Relaxed structures from a DFT study of Hf(OEt)4 adsorbed on bare Mo(110)

They can include metastable forms and reference structures, such as a clean host or a free molecule. Learned potentials proposed many of the starting structures, and made any amorphous part.

A slab (C8H20HfMo88O4), relaxed in r2SCAN+rVV10 with the first 44 atoms held:
121
Lattice="12.9631 0 0 -6.1003 11.8623 0 0 0 31" pbc="T T F"
Mo 6.482 0 5
Mo 9.15 0.539 5
Mo 11.819 1.078 5
Mo 1.525 1.618 5
Mo 4.194 2.157 5
Mo 6.863 2.696 5
Mo 9.532 3.235 5
Mo -0.762 3.774 5
Mo 1.906 4.314 5
Mo 4.575 4.853 5
Mo 7.244 5.392 5
Mo -3.05 5.931 5
Mo -0.381 6.47 5
Mo 2.288 7.01 5
Mo 4.957 7.549 5
Mo 7.625 8.088 5
Mo -2.669 8.627 5
Mo 0 9.166 5
Mo 2.669 9.706 5
Mo 5.338 10.245 5
Mo -4.957 10.784 5
Mo -2.288 11.323 5
Mo 0 0 7.223
Mo 2.669 0.539 7.223
Mo 5.338 1.078 7.223
Mo 8.007 1.618 7.223
Mo 10.676 2.157 7.223
Mo 0.381 2.696 7.223
Mo 3.05 3.235 7.223
Mo 5.719 3.774 7.223
Mo 8.388 4.314 7.223
Mo -1.906 4.853 7.223
Mo 0.763 5.392 7.223
Mo 3.431 5.931 7.223
Mo 6.1 6.47 7.223
Mo 8.769 7.01 7.223
Mo -1.525 7.549 7.223
Mo 1.144 8.088 7.223
Mo 3.813 8.627 7.223
Mo 6.482 9.166 7.223
Mo -3.813 9.706 7.223
Mo -1.144 10.245 7.223
Mo 1.525 10.784 7.223
Mo 4.194 11.323 7.223
Mo 6.874 2.689 9.449
Mo 1.902 4.318 9.447
Mo 2.264 7.031 9.414
Mo 9.155 0.536 9.467
Mo 11.824 1.081 9.461
Mo 1.547 1.632 9.47
Mo 4.204 2.173 9.473
Mo 9.534 3.24 9.46
Mo -0.756 3.774 9.461
Mo 4.584 4.841 9.463
Mo 7.231 5.376 9.469
Mo 9.909 5.935 9.46
Mo -0.384 6.467 9.46
Mo 4.954 7.551 9.451
Mo 7.609 8.072 9.471
Mo -2.671 8.626 9.458
Mo -0.014 9.175 9.463
Mo 2.672 9.707 9.461
Mo 5.34 10.243 9.464
Mo -4.958 10.782 9.457
Mo -2.295 11.325 9.46
Mo 0.378 11.861 9.461
Mo 3.383 5.967 11.511
Mo -0.003 0.003 11.599
Mo 2.671 0.523 11.59
Mo 5.344 1.046 11.573
Mo 8.035 1.587 11.562
Mo 10.687 2.147 11.601
Mo 0.379 2.701 11.579
Mo 8.431 4.316 11.581
Mo -1.891 4.851 11.594
Mo 0.751 5.399 11.613
Mo 8.787 7.009 11.581
Mo -1.536 7.547 11.605
Mo 1.147 8.082 11.571
Mo 3.795 8.635 11.601
Mo 6.483 9.174 11.594
Mo -3.812 9.706 11.6
Mo -1.143 10.236 11.593
Mo 1.531 10.782 11.609
Mo 4.204 11.313 11.6
Mo 5.771 3.736 11.674
Mo 6.07 6.5 11.748
Mo 3.024 3.244 11.77
O 5.837 3.75 13.801
O 3.163 3.344 13.875
O 5.959 6.456 13.886
Hf 4.281 5.139 14.017
H 6.74 8.351 14.107
H 7.553 2.72 14.242
H 2.546 1.433 14.31
H 7.674 4.492 14.374
H 4.255 1.77 14.642
C 7.026 3.624 14.577
C 6.051 7.67 14.639
C 3.24 2.187 14.709
H 5.067 8.158 14.673
H 2.172 8.24 14.983
H 1.023 6.91 15.15
O 3.509 5.97 15.563
C 1.7 7.566 15.703
H 7.556 6.905 15.973
C 6.583 7.396 16.027
C 2.869 2.539 16.133
C 6.698 3.53 16.051
H 1.857 2.946 16.17
H 6.086 2.648 16.253
H 6.158 4.418 16.393
C 2.745 6.755 16.442
H 1.112 8.163 16.403
H 3.552 3.286 16.547
H 7.617 3.452 16.635
H 5.891 6.76 16.583
H 6.699 8.336 16.571
H 2.912 1.647 16.76
H 3.42 7.42 16.996
H 2.267 6.092 17.174

A slab (C8H20HfMo88O4), relaxed in r2SCAN+rVV10 with the first 44 atoms held:
121
Lattice="12.9631 0 0 -6.1003 11.8623 0 0 0 31" pbc="T T F"
Mo 6.482 0 5
Mo 9.15 0.539 5
Mo 11.819 1.078 5
Mo 1.525 1.618 5
Mo 4.194 2.157 5
Mo 6.863 2.696 5
Mo 9.532 3.235 5
Mo -0.762 3.774 5
Mo 1.906 4.314 5
Mo 4.575 4.853 5
Mo 7.244 5.392 5
Mo -3.05 5.931 5
Mo -0.381 6.47 5
Mo 2.288 7.01 5
Mo 4.957 7.549 5
Mo 7.625 8.088 5
Mo -2.669 8.627 5
Mo 0 9.166 5
Mo 2.669 9.706 5
Mo 5.338 10.245 5
Mo -4.957 10.784 5
Mo -2.288 11.323 5
Mo 0 0 7.223
Mo 2.669 0.539 7.223
Mo 5.338 1.078 7.223
Mo 8.007 1.618 7.223
Mo 10.676 2.157 7.223
Mo 0.381 2.696 7.223
Mo 3.05 3.235 7.223
Mo 5.719 3.774 7.223
Mo 8.388 4.314 7.223
Mo -1.906 4.853 7.223
Mo 0.763 5.392 7.223
Mo 3.431 5.931 7.223
Mo 6.1 6.47 7.223
Mo 8.769 7.01 7.223
Mo -1.525 7.549 7.223
Mo 1.144 8.088 7.223
Mo 3.813 8.627 7.223
Mo 6.482 9.166 7.223
Mo -3.813 9.706 7.223
Mo -1.144 10.245 7.223
Mo 1.525 10.784 7.223
Mo 4.194 11.323 7.223
Mo 4.953 7.555 9.447
Mo -4.95 10.793 9.442
Mo -2.287 11.324 9.448
Mo 6.471 -0.001 9.46
Mo 9.149 0.533 9.466
Mo 11.819 1.084 9.461
Mo 1.528 1.621 9.451
Mo 4.2 2.16 9.455
Mo 6.874 2.705 9.461
Mo 9.536 3.235 9.452
Mo -0.76 3.781 9.459
Mo 1.909 4.314 9.462
Mo 4.577 4.862 9.466
Mo 7.241 5.391 9.486
Mo 9.899 5.92 9.478
Mo -0.38 6.469 9.46
Mo 2.291 7.006 9.462
Mo 7.627 8.08 9.466
Mo -2.673 8.617 9.457
Mo -0.002 9.163 9.463
Mo 2.663 9.704 9.464
Mo 5.342 10.248 9.461
Mo 6.47 9.225 11.546
Mo 0.015 0.019 11.602
Mo 2.662 0.527 11.59
Mo 5.341 1.041 11.571
Mo 8.011 1.578 11.567
Mo 10.705 2.135 11.576
Mo 0.376 2.688 11.594
Mo 3.022 3.218 11.595
Mo -1.875 4.859 11.585
Mo 0.76 5.409 11.602
Mo 3.435 5.959 11.602
Mo -1.542 7.546 11.607
Mo 1.137 8.084 11.602
Mo 3.801 8.629 11.589
Mo -3.794 9.733 11.578
Mo -1.145 10.233 11.603
Mo 1.528 10.771 11.608
Mo 4.184 11.327 11.599
Mo 5.688 3.775 11.668
Mo 8.443 4.242 11.691
Mo 6.08 6.466 11.658
Mo 8.763 7.063 11.66
O 7.347 6.969 13.497
H 7.205 9.036 13.718
H 3.537 2.653 13.766
O 5.435 3.459 13.848
O 8.506 4.24 13.913
Hf 6.689 5.049 14.154
H 9.973 2.903 14.411
C 4.141 3.319 14.431
C 7.165 8.122 14.35
H 3.645 4.296 14.475
H 10.411 4.613 14.582
C 9.608 3.881 14.748
H 6.174 8.064 14.805
H -3.718 8.256 14.858
H 3.886 7.263 15.41
C 8.277 8.206 15.365
H 4.688 1.675 15.701
C 4.225 2.66 15.788
O 5.997 5.676 15.836
H 8.264 7.335 16.025
H 8.159 9.104 15.973
H 3.223 2.539 16.204
C 9.186 3.836 16.199
H 3.29 5.791 16.184
H 8.39 3.102 16.346
C 3.865 6.704 16.348
H 4.816 3.273 16.471
H 8.83 4.812 16.541
H 10.033 3.548 16.825
C 5.271 6.381 16.815
H 3.344 7.304 17.096
H 5.814 7.305 17.053
H 5.244 5.778 17.73

A slab (C8H20HfMo88O4), relaxed in r2SCAN+rVV10 with the first 44 atoms held:
121
Lattice="12.9631 0 0 -6.1003 11.8623 0 0 0 31" pbc="T T F"
Mo 6.482 0 5
Mo 9.15 0.539 5
Mo 11.819 1.078 5
Mo 1.525 1.618 5
Mo 4.194 2.157 5
Mo 6.863 2.696 5
Mo 9.532 3.235 5
Mo -0.762 3.774 5
Mo 1.906 4.314 5
Mo 4.575 4.853 5
Mo 7.244 5.392 5
Mo -3.05 5.931 5
Mo -0.381 6.47 5
Mo 2.288 7.01 5
Mo 4.957 7.549 5
Mo 7.625 8.088 5
Mo -2.669 8.627 5
Mo 0 9.166 5
Mo 2.669 9.706 5
Mo 5.338 10.245 5
Mo -4.957 10.784 5
Mo -2.288 11.323 5
Mo 0 0 7.223
Mo 2.669 0.539 7.223
Mo 5.338 1.078 7.223
Mo 8.007 1.618 7.223
Mo 10.676 2.157 7.223
Mo 0.381 2.696 7.223
Mo 3.05 3.235 7.223
Mo 5.719 3.774 7.223
Mo 8.388 4.314 7.223
Mo -1.906 4.853 7.223
Mo 0.763 5.392 7.223
Mo 3.431 5.931 7.223
Mo 6.1 6.47 7.223
Mo 8.769 7.01 7.223
Mo -1.525 7.549 7.223
Mo 1.144 8.088 7.223
Mo 3.813 8.627 7.223
Mo 6.482 9.166 7.223
Mo -3.813 9.706 7.223
Mo -1.144 10.245 7.223
Mo 1.525 10.784 7.223
Mo 4.194 11.323 7.223
Mo 11.828 1.094 9.45
Mo 1.529 1.624 9.45
Mo 5.321 10.245 9.446
Mo 9.148 0.544 9.463
Mo 4.191 2.148 9.452
Mo 6.859 2.686 9.461
Mo 9.53 3.239 9.465
Mo -0.761 3.785 9.461
Mo 1.908 4.312 9.454
Mo 4.586 4.851 9.451
Mo 7.256 5.399 9.464
Mo -3.042 5.937 9.457
Mo -0.376 6.478 9.46
Mo 2.3 7.017 9.468
Mo 4.957 7.56 9.479
Mo 7.62 8.075 9.46
Mo -2.681 8.617 9.469
Mo -0.003 9.165 9.456
Mo 2.664 9.698 9.467
Mo -4.955 10.78 9.459
Mo -2.294 11.317 9.457
Mo 0.379 11.853 9.464
Mo 4.182 11.371 11.543
Mo 0.03 0.066 11.585
Mo 2.668 0.545 11.6
Mo 5.338 1.062 11.599
Mo 7.997 1.613 11.599
Mo 10.694 2.175 11.593
Mo 0.389 2.7 11.613
Mo 3.047 3.227 11.594
Mo 5.703 3.722 11.594
Mo 8.401 4.27 11.56
Mo -1.876 4.847 11.574
Mo 0.775 5.396 11.598
Mo 3.414 5.912 11.582
Mo -1.494 7.568 11.591
Mo 1.166 8.1 11.608
Mo 6.442 9.269 11.612
Mo -3.869 9.703 11.629
Mo -1.167 10.23 11.601
Mo 1.514 10.772 11.592
Mo 6.071 6.385 11.653
Mo 8.814 7.012 11.72
Mo 3.842 8.579 11.687
O 5.215 9.047 13.505
H 4.175 10.853 13.731
O 6.03 6.417 13.848
O 8.773 6.83 13.871
Hf 7.173 8.099 14.026
H 5.199 3.867 14.225
H 4.021 6.083 14.187
H 8.456 4.829 14.251
C 4.807 10.16 14.328
H 10.141 5.385 14.359
C 9.104 5.653 14.6
H 5.689 10.722 14.645
C 4.987 5.959 14.707
C 5.208 4.521 15.107
H 3.125 9.095 15.127
H -4.644 11.534 15.114
C 3.983 9.666 15.491
H 6.164 4.396 15.618
H 4.953 6.607 15.594
O 7.407 9.062 15.671
H -3.316 10.531 15.702
H 4.404 4.184 15.765
C -4.229 11.05 16.002
C 8.932 5.874 16.086
H 4.587 9.033 16.145
H 3.614 10.513 16.072
H 7.894 6.111 16.335
H -3.401 6.698 16.424
H 9.213 4.971 16.632
C 7.738 10.072 16.593
H -3.97 11.822 16.729
H 6.817 10.594 16.888
H -4.816 9.6 17.493

The free adsorbate (C8H20HfO4), relaxed in r2SCAN+rVV10:
33
C8H20HfO4
Hf 0.052 -0.296 -0.447
C 1.91 2.956 -1.593
C 0.486 2.589 -1.967
O 0.1 1.379 -1.383
H 2.201 3.899 -2.059
H 2.004 3.062 -0.511
H 2.601 2.178 -1.922
H -0.204 3.377 -1.641
H 0.391 2.507 -3.057
C -1.894 2.044 1.862
C -1.739 0.562 2.145
O -0.982 -0.072 1.154
H -2.388 2.198 0.901
H -0.916 2.528 1.823
H -2.489 2.527 2.639
H -2.725 0.083 2.201
H -1.251 0.411 3.116
C -2.817 -2.843 -1.175
C -1.621 -2.612 -2.078
O -0.763 -1.644 -1.55
H -2.491 -3.173 -0.188
H -3.387 -1.919 -1.055
H -3.478 -3.604 -1.595
H -1.955 -2.291 -3.073
H -1.064 -3.548 -2.212
C 2.697 -1.325 2.223
C 2.96 -1.272 0.731
O 1.834 -0.829 0.031
H 2.43 -0.335 2.598
H 1.872 -2.005 2.441
H 3.582 -1.672 2.76
H 3.798 -0.596 0.519
H 3.244 -2.265 0.362

A slab (C8H20HfMo88O4), relaxed in rev-vdW-DF2 with the first 44 atoms held:
121
Lattice="12.98 0 0 -6.1082 11.8777 0 0 0 31.0403" pbc="T T F"
Mo 6.49 0 5.006
Mo 9.162 0.54 5.006
Mo 11.834 1.079 5.006
Mo 1.527 1.62 5.006
Mo 4.199 2.16 5.006
Mo 6.872 2.7 5.006
Mo 9.544 3.239 5.006
Mo -0.763 3.779 5.006
Mo 1.909 4.32 5.006
Mo 4.581 4.859 5.006
Mo 7.253 5.399 5.006
Mo -3.054 5.939 5.006
Mo -0.382 6.478 5.006
Mo 2.291 7.019 5.006
Mo 4.963 7.559 5.006
Mo 7.635 8.098 5.006
Mo -2.673 8.638 5.006
Mo 0 9.178 5.006
Mo 2.673 9.719 5.006
Mo 5.345 10.258 5.006
Mo -4.963 10.798 5.006
Mo -2.291 11.338 5.006
Mo 0 0 7.232
Mo 2.672 0.54 7.232
Mo 5.345 1.079 7.232
Mo 8.017 1.62 7.232
Mo 10.69 2.16 7.232
Mo 0.381 2.7 7.232
Mo 3.054 3.239 7.232
Mo 5.726 3.779 7.232
Mo 8.399 4.32 7.232
Mo -1.909 4.859 7.232
Mo 0.764 5.399 7.232
Mo 3.435 5.939 7.232
Mo 6.108 6.478 7.232
Mo 8.78 7.019 7.232
Mo -1.527 7.559 7.232
Mo 1.145 8.098 7.232
Mo 3.818 8.638 7.232
Mo 6.49 9.178 7.232
Mo -3.818 9.719 7.232
Mo -1.146 10.258 7.232
Mo 1.527 10.798 7.232
Mo 4.199 11.338 7.232
Mo 2.267 7.04 9.424
Mo 9.166 0.537 9.477
Mo 11.84 1.081 9.47
Mo 1.55 1.634 9.48
Mo 4.21 2.179 9.485
Mo 6.882 2.692 9.461
Mo 9.547 3.244 9.47
Mo -0.757 3.779 9.471
Mo 1.905 4.324 9.459
Mo 4.591 4.846 9.475
Mo 7.237 5.383 9.482
Mo 9.922 5.942 9.47
Mo -0.385 6.474 9.471
Mo 4.961 7.559 9.463
Mo 7.618 8.08 9.482
Mo -2.675 8.638 9.47
Mo -0.014 9.187 9.473
Mo 2.678 9.72 9.471
Mo 5.347 10.256 9.473
Mo -4.964 10.795 9.466
Mo -2.297 11.34 9.47
Mo 0.378 11.876 9.471
Mo 3.387 5.973 11.526
Mo 12.975 0.003 11.61
Mo 2.673 0.522 11.599
Mo 5.353 1.045 11.585
Mo 8.046 1.589 11.578
Mo 10.7 2.152 11.612
Mo 0.378 2.705 11.591
Mo 8.444 4.321 11.588
Mo -1.896 4.858 11.608
Mo 0.749 5.406 11.624
Mo 8.797 7.016 11.594
Mo -1.537 7.557 11.615
Mo 1.149 8.095 11.583
Mo 3.8 8.65 11.613
Mo 6.49 9.188 11.603
Mo -3.816 9.718 11.612
Mo -1.145 10.249 11.609
Mo 1.531 10.795 11.621
Mo 4.207 11.329 11.615
Mo 5.779 3.739 11.694
Mo 3.03 3.252 11.778
Mo 6.073 6.505 11.763
O 5.841 3.737 13.826
O 3.14 3.342 13.89
O 5.958 6.471 13.905
Hf 4.281 5.138 14.033
H 6.749 8.372 14.133
H 2.493 1.422 14.29
H 7.562 2.691 14.258
H 7.675 4.467 14.46
C 7.022 3.585 14.624
H 4.192 1.761 14.724
C 3.168 2.182 14.733
C 6.066 7.682 14.676
H 5.076 8.173 14.731
H 1.605 7.819 14.94
H 0.803 6.286 15.357
O 3.475 5.962 15.576
C 1.363 7.139 15.771
H 7.607 6.907 15.982
C 2.713 2.532 16.138
H 1.693 2.943 16.118
C 6.673 3.43 16.093
C 6.623 7.394 16.056
H 6.055 2.535 16.255
H 6.128 4.31 16.47
C 2.632 6.664 16.462
H 0.713 7.672 16.482
H 3.377 3.279 16.601
H 5.942 6.744 16.624
H 6.744 8.336 16.612
H 7.594 3.326 16.685
H 2.715 1.629 16.767
H 3.19 7.527 16.874
H 2.383 6 17.311

A slab (C8H20HfMo88O4), relaxed in vdW-DF2 with the first 44 atoms held:
121
Lattice="13.3105 0 0 -6.2638 12.1802 0 0 0 31.8308" pbc="T T F"
Mo 6.656 0 5.134
Mo 9.395 0.553 5.134
Mo 12.136 1.107 5.134
Mo 1.566 1.661 5.134
Mo 4.306 2.215 5.134
Mo 7.047 2.768 5.134
Mo 9.787 3.322 5.134
Mo -0.782 3.875 5.134
Mo 1.957 4.43 5.134
Mo 4.698 4.983 5.134
Mo 7.438 5.536 5.134
Mo -3.132 6.09 5.134
Mo -0.391 6.643 5.134
Mo 2.349 7.198 5.134
Mo 5.09 7.751 5.134
Mo 7.829 8.305 5.134
Mo -2.741 8.858 5.134
Mo 0 9.412 5.134
Mo 2.74 9.966 5.134
Mo 5.481 10.52 5.134
Mo -5.09 11.073 5.134
Mo -2.349 11.626 5.134
Mo 0 0 7.417
Mo 2.74 0.553 7.417
Mo 5.481 1.107 7.417
Mo 8.222 1.661 7.417
Mo 10.962 2.215 7.417
Mo 0.391 2.768 7.417
Mo 3.132 3.322 7.417
Mo 5.872 3.875 7.417
Mo 8.613 4.43 7.417
Mo -1.957 4.983 7.417
Mo 0.783 5.536 7.417
Mo 3.523 6.09 7.417
Mo 6.264 6.643 7.417
Mo 9.004 7.198 7.417
Mo -1.566 7.751 7.417
Mo 1.175 8.305 7.417
Mo 3.915 8.858 7.417
Mo 6.656 9.412 7.417
Mo -3.915 9.966 7.417
Mo -1.175 10.52 7.417
Mo 1.566 11.073 7.417
Mo 4.306 11.626 7.417
Mo 9.399 0.551 9.72
Mo 12.142 1.108 9.714
Mo 1.591 1.678 9.724
Mo 4.318 2.237 9.735
Mo 7.057 2.761 9.705
Mo 9.79 3.327 9.712
Mo -0.776 3.875 9.713
Mo 1.958 4.436 9.706
Mo 4.71 4.97 9.735
Mo 7.418 5.52 9.731
Mo -3.134 6.095 9.712
Mo -0.395 6.64 9.713
Mo 2.324 7.221 9.665
Mo 5.085 7.748 9.709
Mo 7.81 8.283 9.726
Mo -2.744 8.859 9.713
Mo -0.015 9.421 9.718
Mo 2.746 9.967 9.714
Mo 5.482 10.517 9.715
Mo -5.09 11.07 9.707
Mo -2.357 11.629 9.713
Mo 0.387 12.178 9.715
Mo 3.483 6.121 11.842
Mo 13.305 0.005 11.904
Mo 2.742 0.533 11.889
Mo 5.488 1.069 11.879
Mo 8.258 1.624 11.871
Mo 10.97 2.207 11.908
Mo 0.388 2.774 11.886
Mo 8.66 4.431 11.874
Mo -1.944 4.982 11.904
Mo 0.77 5.552 11.912
Mo 9.021 7.195 11.891
Mo -1.578 7.751 11.912
Mo 1.181 8.299 11.878
Mo 3.895 8.868 11.905
Mo 6.651 9.421 11.889
Mo -3.916 9.967 11.906
Mo -1.173 10.507 11.906
Mo 1.57 11.07 11.915
Mo 4.319 11.616 11.911
Mo 5.94 3.82 12.006
Mo 3.084 3.329 12.092
Mo 6.233 6.692 12.095
O 5.96 3.799 14.208
O 3.178 3.468 14.276
O 6.091 6.598 14.303
Hf 4.397 5.247 14.423
H 7.651 2.698 14.672
H 7.062 8.393 14.7
H 2.358 1.621 14.75
H 7.761 4.43 15.043
C 7.103 3.553 15.079
C 3.066 2.333 15.188
C 6.348 7.729 15.197
H 4.044 1.84 15.252
H 5.413 8.283 15.343
H 1.118 7.226 15.598
H 2.335 8.51 15.646
O 3.575 6.104 15.978
C 1.8 7.774 16.252
H 7.845 6.69 16.375
H 6.026 2.369 16.548
H 1.608 3.287 16.478
C 6.657 3.26 16.513
C 6.917 7.246 16.531
C 2.574 2.784 16.565
H 6.102 4.101 16.94
C 2.782 6.815 16.933
H 3.279 3.472 17.038
H 1.21 8.306 17.004
H 7.535 3.085 17.14
H 6.203 6.606 17.054
H 2.456 1.912 17.214
H 7.136 8.107 17.17
H 2.239 6.082 17.543
H 3.457 7.368 17.598
